Relaxed structures: I41/amd YSi2(001) on Fm-3m Cu(100)

4 cells of YSi2(001) on 9 of Cu(100), with [100] along [011]; the film is strained by −4.2% and −4.2% in the plane and +5.5% along its normal. The learned potential PET-MAD placed the film on the substrate, for up to three pairs of terminations. DFT then relaxed up to 6 Å on each side of the interface, with the rest of the substrate held and the rest of the film rigid, and the same atoms of each slab alone.

The interface (63 Cu, 32 Si and 16 Y atoms), relaxed in r2SCAN+rVV10:
111
Lattice="7.5718 0 0 0 7.5718 0 0 0 40.32" pbc="T T F"
Cu 0 2.523 7.237
Cu 2.524 2.523 7.237
Cu 5.048 2.523 7.237
Cu 0 5.047 7.237
Cu 2.524 5.047 7.237
Cu 5.048 5.047 7.237
Cu 0 7.57 7.237
Cu 2.524 7.57 7.237
Cu 5.048 7.57 7.237
Cu 1.261 1.261 8.956
Cu 3.785 1.261 8.956
Cu 6.309 1.261 8.956
Cu 1.261 3.784 8.956
Cu 3.785 3.784 8.956
Cu 6.309 3.784 8.956
Cu 1.261 6.308 8.956
Cu 3.785 6.308 8.956
Cu 6.309 6.308 8.956
Cu 0.001 0.001 10.733
Cu 2.525 0.001 10.733
Cu 5.048 0.001 10.733
Cu 0.001 2.525 10.733
Cu 2.525 2.525 10.733
Cu 5.048 2.525 10.733
Cu 0.001 5.049 10.733
Cu 2.525 5.049 10.733
Cu 5.048 5.049 10.733
Cu 1.262 1.262 12.487
Cu 3.786 1.262 12.487
Cu 6.31 1.262 12.487
Cu 1.262 3.786 12.487
Cu 3.786 3.786 12.487
Cu 6.31 3.786 12.487
Cu 1.262 6.31 12.487
Cu 3.786 6.31 12.487
Cu 6.31 6.31 12.487
Cu 0.008 0 14.255
Cu 2.524 0 14.265
Cu 5.04 0 14.255
Cu 0.01 2.522 14.272
Cu 2.524 2.511 14.26
Cu 5.038 2.522 14.272
Cu 0.01 5.05 14.272
Cu 2.524 5.061 14.26
Cu 5.038 5.05 14.272
Cu 6.311 1.247 16.005
Cu 1.3 3.786 16.024
Cu 3.749 3.786 16.024
Cu 6.311 3.786 16
Cu 6.311 6.325 16.005
Cu 1.286 1.239 16.059
Cu 3.764 1.239 16.059
Cu 1.286 6.333 16.059
Cu 3.764 6.333 16.059
Cu 5.083 0.001 17.822
Cu 7.538 0 17.821
Cu 5.071 2.568 17.754
Cu 7.551 2.568 17.754
Cu 5.071 5.005 17.754
Cu 7.551 5.005 17.754
Cu 2.525 2.504 17.886
Cu 2.526 5.069 17.886
Cu 2.526 0 18.09
Si 0.867 1.445 19.51
Si 4.189 1.448 19.512
Si 0.867 6.128 19.51
Si 4.189 6.125 19.512
Y 6.314 3.787 20.36
Y 2.528 3.787 20.552
Y 6.314 0.001 21.025
Y 2.528 0.001 21.372
Si 0.614 2.057 21.883
Si 4.442 2.057 21.885
Si 0.614 5.516 21.883
Si 4.442 5.516 21.885
Si 2.528 2.049 23.343
Si 6.315 2.005 23.323
Si 2.528 5.525 23.343
Si 6.315 5.569 23.324
Y 0.635 0.001 24.559
Y 4.423 0.001 24.557
Y 0.636 3.787 24.78
Y 4.422 3.787 24.779
Si 2.528 1.894 25.857
Si 6.314 1.894 25.857
Si 2.528 5.68 25.857
Si 6.314 5.68 25.857
Si 2.532 0.003 27.224
Si 6.318 0.003 27.224
Si 2.532 3.789 27.224
Si 6.318 3.789 27.224
Y 0.639 1.896 28.4
Y 4.425 1.896 28.4
Y 0.639 5.682 28.4
Y 4.425 5.682 28.4
Si 2.529 0.003 29.61
Si 6.315 0.003 29.61
Si 2.529 3.789 29.61
Si 6.315 3.789 29.61
Si 0.635 0.001 30.948
Si 4.421 0.001 30.948
Si 0.635 3.787 30.948
Si 4.421 3.787 30.948
Y 2.527 1.893 32.113
Y 6.313 1.893 32.113
Y 2.527 5.679 32.113
Y 6.313 5.679 32.113
Si 0.631 3.784 33.271
Si 4.417 3.784 33.271
Si 0.631 7.57 33.271
Si 4.417 7.57 33.271

The strained slab of I41/amd YSi2(001) alone (32 Si and 16 Y atoms), relaxed in r2SCAN+rVV10:
48
Lattice="7.5718 0 0 0 7.5718 0 0 0 26.88" pbc="T T F"
Si 0.641 1.895 6.623
Si 4.428 1.895 6.623
Si 0.642 5.68 6.623
Si 4.428 5.68 6.623
Y 2.535 0.002 7.774
Y 6.32 0.002 7.774
Y 2.535 3.788 7.775
Y 6.32 3.788 7.775
Si 0.642 1.895 8.929
Si 4.428 1.895 8.929
Si 0.642 5.681 8.929
Si 4.428 5.681 8.929
Si 2.535 1.895 10.295
Si 6.321 1.895 10.295
Si 2.535 5.681 10.295
Si 6.321 5.681 10.295
Y 0.642 0.002 11.546
Y 4.428 0.002 11.546
Y 0.642 3.788 11.546
Y 4.428 3.788 11.545
Si 2.534 1.896 12.756
Si 6.32 1.896 12.756
Si 2.534 5.681 12.756
Si 6.32 5.681 12.756
Si 2.538 0.004 14.124
Si 6.324 0.004 14.124
Si 2.538 3.79 14.124
Si 6.324 3.79 14.124
Y 0.645 1.898 15.299
Y 4.431 1.898 15.299
Y 0.645 5.684 15.299
Y 4.431 5.684 15.299
Si 2.536 0.004 16.509
Si 6.322 0.004 16.509
Si 2.536 3.79 16.509
Si 6.322 3.79 16.509
Si 0.641 0.003 17.848
Si 4.427 0.003 17.848
Si 0.641 3.789 17.848
Si 4.427 3.789 17.848
Y 2.534 1.894 19.012
Y 6.319 1.894 19.012
Y 2.534 5.68 19.012
Y 6.319 5.68 19.012
Si 0.638 -0.001 20.17
Si 4.424 -0.001 20.17
Si 0.638 3.785 20.17
Si 4.424 3.785 20.17
